Relaxed structures from a DFT study of HCOO adsorbed on Rh(111) precovered with 6.0 CO per nm²

They can include metastable forms and reference structures, such as a clean host or a free molecule. Learned potentials proposed many of the starting structures, and made any amorphous part.

A slab (C7HO8Rh64), relaxed in rev-vdW-DF2 with the first 32 atoms held:
80
Lattice="10.7803 0 0 -5.3901 9.336 0 0 0 22.5" pbc="T T F"
Rh 0 1.556 6
Rh 2.695 1.556 6
Rh 5.39 1.556 6
Rh 8.085 1.556 6
Rh -1.347 3.89 6
Rh 1.347 3.89 6
Rh 4.043 3.89 6
Rh 6.738 3.89 6
Rh -2.695 6.224 6
Rh 0 6.224 6
Rh 2.695 6.224 6
Rh 5.39 6.224 6
Rh -4.043 8.558 6
Rh -1.348 8.558 6
Rh 1.348 8.558 6
Rh 4.043 8.558 6
Rh 1.347 0.778 8.2
Rh 4.043 0.778 8.2
Rh 6.738 0.778 8.2
Rh 9.433 0.778 8.2
Rh 0 3.112 8.2
Rh 2.695 3.112 8.2
Rh 5.39 3.112 8.2
Rh 8.085 3.112 8.2
Rh -1.347 5.446 8.2
Rh 1.347 5.446 8.2
Rh 4.043 5.446 8.2
Rh 6.738 5.446 8.2
Rh -2.695 7.78 8.2
Rh 0 7.78 8.2
Rh 2.695 7.78 8.2
Rh 5.39 7.78 8.2
Rh 2.699 0.006 10.379
Rh 1.35 2.338 10.37
Rh 4.036 2.337 10.367
Rh 6.73 2.346 10.361
Rh 9.423 2.337 10.358
Rh -2.692 4.673 10.36
Rh 0.008 4.663 10.389
Rh 2.685 4.671 10.384
Rh 5.386 4.667 10.361
Rh -1.354 7.005 10.37
Rh 1.345 7.006 10.365
Rh 4.042 7.002 10.371
Rh 6.73 7.007 10.362
Rh 0.002 9.327 10.354
Rh 2.695 9.331 10.369
Rh 5.378 9.332 10.362
Rh -1.355 8.613 12.511
Rh 5.376 1.54 12.578
Rh -0.023 1.561 12.56
Rh 2.685 1.552 12.576
Rh 1.334 3.841 12.58
Rh -1.349 3.925 12.572
Rh 4.039 3.913 12.557
Rh 6.732 3.868 12.581
Rh 1.31 8.54 12.584
Rh -4.037 8.561 12.577
Rh 4.023 8.598 12.585
Rh 8.077 1.557 12.664
Rh -2.703 6.226 12.676
Rh -0.018 6.231 12.658
Rh 2.697 6.234 12.657
Rh 5.381 6.229 12.655
C 9.473 0.791 14.027
C 6.698 2.338 14.005
C -4.038 7.037 14.049
C -1.362 5.426 14.078
C 4.053 5.428 14.061
C 1.343 7.017 14.05
O 1.366 3.638 14.644
O 2.599 1.726 14.65
O 9.583 0.759 15.204
O 6.589 2.391 15.181
C 1.983 2.684 15.207
O -1.358 5.295 15.248
O 4.048 5.278 15.231
O 1.346 7.139 15.224
O -4.057 7.184 15.22
H 1.984 2.691 16.312

A slab (C7HO8Rh64), relaxed in rev-vdW-DF2 with the first 32 atoms held:
80
Lattice="10.7803 0 0 -5.3901 9.336 0 0 0 22.5" pbc="T T F"
Rh 0 1.556 6
Rh 2.695 1.556 6
Rh 5.39 1.556 6
Rh 8.085 1.556 6
Rh -1.347 3.89 6
Rh 1.347 3.89 6
Rh 4.043 3.89 6
Rh 6.738 3.89 6
Rh -2.695 6.224 6
Rh 0 6.224 6
Rh 2.695 6.224 6
Rh 5.39 6.224 6
Rh -4.043 8.558 6
Rh -1.348 8.558 6
Rh 1.348 8.558 6
Rh 4.043 8.558 6
Rh 1.347 0.778 8.2
Rh 4.043 0.778 8.2
Rh 6.738 0.778 8.2
Rh 9.433 0.778 8.2
Rh 0 3.112 8.2
Rh 2.695 3.112 8.2
Rh 5.39 3.112 8.2
Rh 8.085 3.112 8.2
Rh -1.347 5.446 8.2
Rh 1.347 5.446 8.2
Rh 4.043 5.446 8.2
Rh 6.738 5.446 8.2
Rh -2.695 7.78 8.2
Rh 0 7.78 8.2
Rh 2.695 7.78 8.2
Rh 5.39 7.78 8.2
Rh 2.697 0.011 10.392
Rh 5.402 0 10.373
Rh 8.078 0.004 10.374
Rh 10.764 0.009 10.363
Rh 1.346 2.33 10.381
Rh 4.041 2.323 10.354
Rh 6.736 2.337 10.364
Rh 9.422 2.345 10.373
Rh -2.692 4.665 10.362
Rh 0.005 4.664 10.39
Rh 2.68 4.673 10.38
Rh 5.388 4.673 10.355
Rh -4.036 7.008 10.355
Rh -1.352 7.005 10.362
Rh 1.333 7.007 10.354
Rh 4.041 7.006 10.366
Rh 4.033 3.906 12.548
Rh 0.018 6.219 12.512
Rh -0.021 1.564 12.572
Rh 2.715 1.597 12.577
Rh 5.352 1.554 12.572
Rh 8.071 1.562 12.577
Rh 1.328 3.876 12.596
Rh 6.732 3.917 12.586
Rh -2.725 6.237 12.592
Rh 2.686 6.233 12.598
Rh 5.381 6.206 12.592
Rh -4.055 8.554 12.648
Rh -1.358 8.559 12.589
Rh 4.027 8.575 12.599
Rh -1.346 3.923 12.67
Rh 1.339 8.528 12.669
C 6.694 2.344 13.934
C 10.753 0.018 13.996
C 4.06 5.436 13.976
C -2.716 7.781 14.031
C -1.434 4.14 14.506
C 1.347 8.333 14.509
O 2.714 1.796 14.648
O 1.451 3.687 14.671
O 6.676 2.332 15.122
O 10.674 0.113 15.175
C 2.09 2.74 15.219
O 4.046 5.407 15.161
O -2.608 7.737 15.207
O -1.49 4.272 15.647
O 1.353 8.221 15.654
H 2.11 2.738 16.324

A slab (C7HO8Rh64), relaxed in rev-vdW-DF2 with the first 32 atoms held:
80
Lattice="10.7803 0 0 -5.3901 9.336 0 0 0 22.5" pbc="T T F"
Rh 0 1.556 6
Rh 2.695 1.556 6
Rh 5.39 1.556 6
Rh 8.085 1.556 6
Rh -1.347 3.89 6
Rh 1.347 3.89 6
Rh 4.043 3.89 6
Rh 6.738 3.89 6
Rh -2.695 6.224 6
Rh 0 6.224 6
Rh 2.695 6.224 6
Rh 5.39 6.224 6
Rh -4.043 8.558 6
Rh -1.348 8.558 6
Rh 1.348 8.558 6
Rh 4.043 8.558 6
Rh 1.347 0.778 8.2
Rh 4.043 0.778 8.2
Rh 6.738 0.778 8.2
Rh 9.433 0.778 8.2
Rh 0 3.112 8.2
Rh 2.695 3.112 8.2
Rh 5.39 3.112 8.2
Rh 8.085 3.112 8.2
Rh -1.347 5.446 8.2
Rh 1.347 5.446 8.2
Rh 4.043 5.446 8.2
Rh 6.738 5.446 8.2
Rh -2.695 7.78 8.2
Rh 0 7.78 8.2
Rh 2.695 7.78 8.2
Rh 5.39 7.78 8.2
Rh -4.039 7 10.347
Rh 2.692 0.019 10.387
Rh 5.387 0.005 10.362
Rh 10.771 0.004 10.363
Rh 1.346 2.333 10.384
Rh 4.041 2.327 10.363
Rh 6.739 2.334 10.361
Rh 9.421 2.336 10.36
Rh 0.014 4.663 10.384
Rh 2.682 4.673 10.369
Rh 5.376 4.673 10.357
Rh 8.082 4.67 10.361
Rh -1.344 6.998 10.362
Rh 1.335 6.998 10.392
Rh 4.032 6.999 10.369
Rh 2.688 9.334 10.368
Rh -2.712 6.279 12.515
Rh 5.374 1.546 12.576
Rh -0.02 1.553 12.57
Rh 2.692 1.583 12.573
Rh 8.066 1.6 12.572
Rh -1.363 3.887 12.586
Rh 1.347 3.879 12.58
Rh 4.042 3.896 12.553
Rh 2.683 6.239 12.58
Rh 5.413 6.211 12.588
Rh -4.047 8.536 12.586
Rh -1.373 8.552 12.578
Rh 6.736 3.896 12.674
Rh -0.043 6.192 12.673
Rh 1.349 8.562 12.659
Rh 4.028 8.552 12.655
C 0.011 0.015 13.992
C 5.366 0.051 13.999
C 8.108 3.101 14.038
C 5.351 4.668 14.004
C 2.71 7.776 14.07
C -0.314 6.077 14.502
O 2.682 1.785 14.636
O 1.454 3.698 14.659
O 0.102 0.099 15.169
O 5.271 0.076 15.178
C 2.075 2.739 15.208
O 8.205 3.048 15.214
O 5.21 4.699 15.18
O 2.696 7.647 15.242
O -0.48 6.025 15.638
H 2.092 2.735 16.313

A slab (C7HO8Rh64), relaxed in rev-vdW-DF2 with the first 32 atoms held:
80
Lattice="10.7803 0 0 -5.3901 9.336 0 0 0 22.5" pbc="T T F"
Rh 0 1.556 6
Rh 2.695 1.556 6
Rh 5.39 1.556 6
Rh 8.085 1.556 6
Rh -1.347 3.89 6
Rh 1.347 3.89 6
Rh 4.043 3.89 6
Rh 6.738 3.89 6
Rh -2.695 6.224 6
Rh 0 6.224 6
Rh 2.695 6.224 6
Rh 5.39 6.224 6
Rh -4.043 8.558 6
Rh -1.348 8.558 6
Rh 1.348 8.558 6
Rh 4.043 8.558 6
Rh 1.347 0.778 8.2
Rh 4.043 0.778 8.2
Rh 6.738 0.778 8.2
Rh 9.433 0.778 8.2
Rh 0 3.112 8.2
Rh 2.695 3.112 8.2
Rh 5.39 3.112 8.2
Rh 8.085 3.112 8.2
Rh -1.347 5.446 8.2
Rh 1.347 5.446 8.2
Rh 4.043 5.446 8.2
Rh 6.738 5.446 8.2
Rh -2.695 7.78 8.2
Rh 0 7.78 8.2
Rh 2.695 7.78 8.2
Rh 5.39 7.78 8.2
Rh 1.341 7.01 10.34
Rh 2.702 0.002 10.403
Rh 8.079 0.001 10.367
Rh 1.353 2.332 10.372
Rh 4.035 2.329 10.368
Rh 6.726 2.344 10.364
Rh 9.424 2.333 10.355
Rh -2.695 4.674 10.358
Rh -0.002 4.667 10.385
Rh 2.686 4.668 10.383
Rh 5.387 4.666 10.361
Rh -4.045 7.013 10.356
Rh -1.358 7.013 10.383
Rh 4.046 7 10.364
Rh 0.001 9.334 10.364
Rh 5.388 9.334 10.362
Rh 1.338 8.513 12.514
Rh -0.027 1.557 12.561
Rh 2.668 1.575 12.578
Rh 5.381 1.562 12.579
Rh -1.353 3.918 12.575
Rh 1.328 3.876 12.582
Rh 4.038 3.916 12.561
Rh 6.733 3.868 12.583
Rh 0.007 6.229 12.583
Rh 2.682 6.255 12.587
Rh -4.051 8.56 12.578
Rh 3.995 8.589 12.592
Rh 8.077 1.556 12.673
Rh -2.706 6.221 12.657
Rh 5.379 6.234 12.65
Rh -1.322 8.601 12.687
C 9.469 0.791 14.032
C 6.704 2.351 14.009
C -1.334 5.406 14.025
C 4.027 5.438 14.013
C 6.715 7.011 14.041
C -1.101 8.695 14.523
O 1.336 3.689 14.648
O 2.556 1.772 14.655
O 9.587 0.753 15.208
O 6.587 2.4 15.186
C 1.943 2.732 15.212
O -1.251 5.374 15.202
O 3.93 5.367 15.189
O -4.06 7.152 15.214
O -0.965 8.742 15.663
H 1.937 2.734 16.317

A slab (C7HO8Rh64), relaxed in rev-vdW-DF2 with the first 32 atoms held:
80
Lattice="10.7803 0 0 -5.3901 9.336 0 0 0 22.5" pbc="T T F"
Rh 0 1.556 6
Rh 2.695 1.556 6
Rh 5.39 1.556 6
Rh 8.085 1.556 6
Rh -1.347 3.89 6
Rh 1.347 3.89 6
Rh 4.043 3.89 6
Rh 6.738 3.89 6
Rh -2.695 6.224 6
Rh 0 6.224 6
Rh 2.695 6.224 6
Rh 5.39 6.224 6
Rh -4.043 8.558 6
Rh -1.348 8.558 6
Rh 1.348 8.558 6
Rh 4.043 8.558 6
Rh 1.347 0.778 8.2
Rh 4.043 0.778 8.2
Rh 6.738 0.778 8.2
Rh 9.433 0.778 8.2
Rh 0 3.112 8.2
Rh 2.695 3.112 8.2
Rh 5.39 3.112 8.2
Rh 8.085 3.112 8.2
Rh -1.347 5.446 8.2
Rh 1.347 5.446 8.2
Rh 4.043 5.446 8.2
Rh 6.738 5.446 8.2
Rh -2.695 7.78 8.2
Rh 0 7.78 8.2
Rh 2.695 7.78 8.2
Rh 5.39 7.78 8.2
Rh 5.389 -0.001 10.352
Rh 1.342 2.343 10.379
Rh 4.041 2.336 10.364
Rh 6.725 2.335 10.353
Rh 9.424 2.338 10.355
Rh -2.689 4.665 10.39
Rh -0.009 4.668 10.374
Rh 2.685 4.661 10.374
Rh 5.389 4.67 10.369
Rh -1.354 7.009 10.362
Rh 1.349 7.011 10.354
Rh 4.035 7.004 10.364
Rh 6.733 7.005 10.361
Rh -2.704 9.333 10.366
Rh 2.692 9.333 10.367
Rh 5.386 9.333 10.371
Rh -0.004 1.558 12.562
Rh 5.372 1.562 12.579
Rh 8.069 1.589 12.564
Rh -1.336 3.849 12.583
Rh 1.312 3.946 12.588
Rh 4.013 3.877 12.572
Rh 6.746 3.899 12.573
Rh -2.71 6.234 12.65
Rh 0.011 6.24 12.566
Rh 2.683 6.199 12.569
Rh -1.337 8.549 12.587
Rh -4.058 8.595 12.581
Rh 1.313 8.584 12.585
Rh 2.684 1.544 12.655
Rh 5.394 6.22 12.658
Rh 4.015 8.553 12.7
C 7.985 0.108 13.991
C 1.306 0.764 14.024
C 4.045 2.341 14.006
C 4.065 6.887 14.047
C -1.319 7.026 13.995
C 6.77 5.433 14.07
O -1.148 3.773 14.653
O 1.115 4.007 14.656
O 7.909 0.184 15.169
O 1.189 0.751 15.2
O 4.14 2.407 15.182
C -0.017 3.886 15.214
O 6.764 5.303 15.24
O 3.925 6.822 15.217
O -1.203 7.04 15.173
H -0.018 3.877 16.319
